Relaxed structures: R-3m KYS2(10-11) on I-42d CuGaS2(110)

4 cells of KYS2(10-11) on 3 of CuGaS2(110), with [01-1-1] along [1-10]; the film is strained by +1.6% and −2.3% in the plane and +0.3% along its normal. The learned potential PET-MAD placed the film on the substrate, for up to three pairs of terminations. DFT then relaxed up to 6 Å on each side of the interface, with the rest of the substrate held and the rest of the film rigid, and the same atoms of each slab alone.

The interface (36 Cu, 36 Ga, 24 K, 120 S and 24 Y atoms), relaxed in r2SCAN+rVV10:
240
Lattice="4.3727 6.0972 0 -14.9392 6.0972 0 0 0 57.6" pbc="T T F"
S -3.189 2.336 7.078
S -11.691 8.434 7.078
S -5.254 8.434 7.078
S -7.486 5.406 7.402
S -1.048 5.406 7.402
S -9.55 11.504 7.402
Cu -7.807 3.237 7.931
Cu -1.369 3.237 7.931
Ga -12.011 6.47 7.923
Ga -5.573 6.471 7.923
Ga 0.864 6.471 7.923
Cu -9.871 9.334 7.931
Cu -4.084 2.87 9.099
Cu -12.586 8.968 9.099
Cu -6.149 8.968 9.099
S 0.088 2.283 9.31
S -10.68 5.25 9.277
S -4.242 5.25 9.277
S 2.195 5.25 9.277
Ga -8.563 6.092 9.275
Ga -2.126 6.092 9.275
Ga 4.312 6.092 9.275
S -8.414 8.38 9.31
S -1.976 8.38 9.31
S -3.174 2.287 11.144
Cu -11.732 6.092 11.139
Cu -5.294 6.093 11.139
Cu 1.143 6.093 11.139
S -11.676 8.384 11.144
S -5.239 8.384 11.144
Ga -7.451 3.061 11.154
Ga -1.013 3.061 11.154
S -7.455 5.346 11.161
S -1.018 5.346 11.161
Ga -9.515 9.158 11.154
S -9.52 11.443 11.161
Cu 0 0 13.03
S 0.029 2.285 13.032
Ga -4.251 3.049 13.03
Ga 2.186 3.049 13.03
S -10.657 5.336 13.028
S -4.219 5.337 13.028
S 2.218 5.337 13.028
Cu -8.502 6.097 13.03
Cu -2.065 6.097 13.03
S -8.472 8.382 13.032
S -2.035 8.382 13.032
Ga -6.316 9.146 13.03
S -3.187 2.288 14.907
Cu -7.47 3.049 14.906
Cu -1.032 3.049 14.906
S -7.44 5.334 14.904
S -1.003 5.334 14.904
Ga -11.721 6.097 14.906
Ga -5.283 6.097 14.906
Ga 1.154 6.097 14.906
S -11.689 8.385 14.907
S -5.252 8.385 14.907
Cu -9.534 9.146 14.906
S -9.505 11.431 14.904
Ga 0 0 16.782
S 0.031 2.288 16.78
Cu -4.251 3.049 16.782
Cu 2.186 3.049 16.782
S -10.659 5.334 16.783
S -4.221 5.334 16.783
S 2.216 5.334 16.783
Ga -8.502 6.097 16.782
Ga -2.065 6.097 16.782
S -8.47 8.385 16.78
S -2.033 8.385 16.78
Cu -6.316 9.146 16.782
S -3.189 2.285 18.656
Ga -7.47 3.049 18.657
Ga -1.032 3.049 18.657
S -7.438 5.337 18.659
S -1.001 5.337 18.659
Cu -11.721 6.097 18.657
Cu -5.283 6.097 18.657
Cu 1.154 6.097 18.657
S -11.691 8.382 18.656
S -5.254 8.382 18.656
Ga -9.534 9.146 18.657
S -9.503 11.434 18.659
Cu 0 0 20.533
S 0.029 2.285 20.535
Ga -4.251 3.049 20.533
Ga 2.186 3.049 20.533
S -10.657 5.336 20.531
S -4.219 5.337 20.531
S 2.218 5.337 20.531
Cu -8.502 6.097 20.533
Cu -2.065 6.097 20.533
S -8.472 8.382 20.535
S -2.035 8.382 20.535
Ga -6.316 9.146 20.533
S -3.187 2.288 22.411
Cu -7.47 3.049 22.409
Cu -1.032 3.049 22.409
S -7.44 5.334 22.407
S -1.003 5.334 22.407
Ga -11.721 6.097 22.409
Ga -5.283 6.097 22.409
Ga 1.154 6.097 22.409
S -11.689 8.385 22.411
S -5.252 8.385 22.411
Cu -9.534 9.146 22.409
S -9.505 11.431 22.407
S -4.187 5.321 24.245
Ga 0.014 0.019 24.27
S 0.047 2.295 24.252
S -10.662 5.348 24.31
S 2.251 5.311 24.281
Ga -8.499 6.105 24.298
Ga -2.021 6.104 24.292
S -8.509 8.376 24.269
S -2.038 8.413 24.295
Cu -12.726 9.115 24.346
Cu -6.372 9.155 24.28
Cu -4.227 3.02 24.35
S -3.096 2.145 26.149
Ga -7.535 3.137 26.135
S -0.819 5.308 26.097
Cu -5.339 6.049 26.086
S -5.27 8.368 26.145
Ga -9.688 9.066 26.138
S -9.493 11.357 26.097
Ga -0.938 3.001 26.201
S -7.508 5.412 26.259
S -11.784 8.262 26.26
Cu -11.666 5.947 26.371
Cu 1.43 5.882 26.359
Ga -6.769 9.691 27.227
Ga -4.446 3.482 27.306
Cu -2.282 6.442 27.305
Cu 3.97 6.068 27.545
S -4.144 5.518 27.926
S 0.01 2.117 28.017
S -8.514 8.547 27.991
S -1.986 8.552 28.016
S -10.602 5.383 28.345
Cu -8.507 6.259 28.259
Ga -12.767 9.007 28.285
S 2.176 5.159 28.365
K -5.445 7.726 29.681
K -0.335 6.274 29.78
S -12.132 8.052 30.259
S -8.129 6.422 30.54
S -0.829 3.625 30.883
S -4.506 5.098 30.974
Y -10.685 5.879 31.341
Y 0.39 1.427 31.551
Y -6.88 4.37 31.683
Y -3.17 3.056 31.821
S -5.106 9.667 32.298
S -8.797 11.306 32.296
S 2.329 6.684 32.389
S -1.305 8.106 32.41
K -11.482 9.868 32.82
K -7.784 8.347 33.02
K -0.207 5.249 33.326
K -3.964 6.817 33.298
S -10.356 6.875 33.885
S 0.884 2.309 34.035
S -6.643 5.368 34.119
S -2.858 3.871 34.26
Y -9.131 4.594 34.913
Y -12.822 6.106 34.877
Y -1.604 1.51 34.97
Y -5.37 3.047 34.987
S 0.27 6.883 35.859
S -3.464 8.407 35.859
S -7.199 9.932 35.859
S -10.934 11.456 35.859
K 1.385 3.961 36.667
K -2.349 5.485 36.667
K -6.084 7.009 36.667
K -9.819 8.534 36.667
S -1.235 2.563 37.475
S -4.97 4.087 37.475
S -8.704 5.612 37.475
S -12.439 7.136 37.475
Y 0.039 0.275 38.394
Y -3.695 1.799 38.394
Y -7.43 3.324 38.394
Y -11.165 4.848 38.394
S 1.951 5.608 39.313
S -1.784 7.133 39.313
S -5.519 8.657 39.313
S -9.254 10.181 39.313
K -0.669 4.21 40.121
K -4.404 5.735 40.121
K -8.139 7.259 40.121
K -11.874 8.783 40.121
S 0.445 1.288 40.93
S -3.289 2.813 40.93
S -7.024 4.337 40.93
S -10.759 5.861 40.93
Y 2.357 6.622 41.848
Y -1.377 8.146 41.848
Y -5.112 9.671 41.848
Y -8.847 11.195 41.848
S -0.104 5.858 42.768
S -3.839 7.382 42.768
S -7.574 8.906 42.768
S -11.308 10.431 42.768
K 1.011 2.936 43.575
K -2.724 4.46 43.575
K -6.459 5.984 43.575
K -10.194 7.508 43.575
S -1.609 1.538 44.384
S -5.344 3.062 44.384
S -9.079 4.587 44.384
S -12.814 6.111 44.384
Y 0.288 6.888 45.298
Y -3.435 8.425 45.308
Y -7.182 9.936 45.298
Y -10.905 11.474 45.308
S 1.536 4.535 46.128
S -2.216 6.074 46.146
S -5.934 7.583 46.128
S -9.685 9.122 46.146
K -1.133 3.146 47.106
K -8.603 6.194 47.106
K -4.791 4.643 47.163
K -12.261 7.691 47.163
S -3.753 1.726 47.844
S -11.223 4.775 47.844
S 0.025 0.251 47.9
S -7.445 3.3 47.9
Y 1.858 5.455 48.578
Y -1.868 6.907 48.636
Y -5.611 8.503 48.578
Y -9.338 9.956 48.636
S -0.496 4.895 49.66
S -4.258 6.524 49.718
S -7.965 7.943 49.66
S -11.728 9.572 49.718
K 0.584 2.186 50.555
K -6.885 5.234 50.555

The strained slab of R-3m KYS2(10-11) alone (24 K, 48 S and 24 Y atoms), relaxed in r2SCAN+rVV10:
96
Lattice="4.3727 6.0972 0 -14.9392 6.0972 0 0 0 34.56" pbc="T T F"
K 1.811 4.699 6.836
K -5.659 7.749 6.837
S -0.81 3.426 7.698
S -4.574 5.044 7.746
S -8.279 6.475 7.699
S -12.044 8.092 7.746
Y 0.542 1.44 8.837
Y -3.205 3.028 8.786
Y -6.927 4.489 8.837
Y -10.674 6.077 8.786
S 2.372 6.643 9.503
S -5.097 9.692 9.503
S -1.32 8.22 9.567
S -8.789 11.268 9.567
K -0.289 5.309 10.238
K -7.757 8.358 10.24
K -3.94 6.799 10.3
K -11.409 9.848 10.3
S 0.861 2.358 11.283
S -2.854 3.868 11.267
S -6.609 5.406 11.284
S -10.323 6.916 11.267
Y -1.634 1.519 12.116
Y -5.357 3.056 12.122
Y -9.103 4.567 12.116
Y -12.827 6.105 12.121
S 0.273 6.881 13.03
S -3.461 8.405 13.03
S -7.196 9.93 13.03
S -10.931 11.454 13.03
K 1.388 3.959 13.837
K -2.347 5.483 13.837
K -6.082 7.007 13.837
K -9.816 8.532 13.837
S -1.232 2.561 14.646
S -4.967 4.085 14.646
S -8.702 5.61 14.646
S -12.436 7.134 14.646
Y 0.042 0.273 15.565
Y -3.693 1.797 15.565
Y -7.427 3.322 15.565
Y -11.162 4.846 15.565
S 1.953 5.606 16.484
S -1.781 7.13 16.484
S -5.516 8.655 16.484
S -9.251 10.179 16.484
K -0.667 4.208 17.291
K -4.401 5.732 17.291
K -8.136 7.257 17.291
K -11.871 8.781 17.291
S 0.448 1.286 18.1
S -3.287 2.811 18.1
S -7.021 4.335 18.1
S -10.756 5.859 18.1
Y 2.36 6.62 19.019
Y -1.375 8.144 19.019
Y -5.109 9.669 19.019
Y -8.844 11.193 19.019
S -0.101 5.856 19.938
S -3.836 7.38 19.938
S -7.571 8.904 19.938
S -11.306 10.429 19.938
K 1.014 2.933 20.746
K -2.721 4.458 20.746
K -6.456 5.982 20.746
K -10.191 7.506 20.746
S -1.606 1.536 21.555
S -5.341 3.06 21.555
S -9.076 4.584 21.555
S -12.811 6.109 21.555
Y 0.291 6.885 22.469
Y -3.432 8.423 22.479
Y -7.179 9.934 22.469
Y -10.902 11.472 22.479
S 1.539 4.532 23.298
S -2.213 6.072 23.317
S -5.931 7.581 23.298
S -9.683 9.12 23.317
K -1.131 3.144 24.277
K -4.788 4.641 24.334
K -8.6 6.192 24.277
K -12.258 7.689 24.334
S -3.75 1.724 25.015
S -11.22 4.772 25.015
S 0.028 0.249 25.071
S -7.442 3.297 25.071
Y 1.861 5.453 25.749
Y -5.608 8.501 25.749
Y -1.866 6.905 25.807
Y -9.335 9.954 25.807
S -0.493 4.893 26.831
S -7.963 7.941 26.831
S -4.255 6.521 26.889
S -11.725 9.57 26.889
K 0.587 2.184 27.725
K -6.882 5.232 27.725
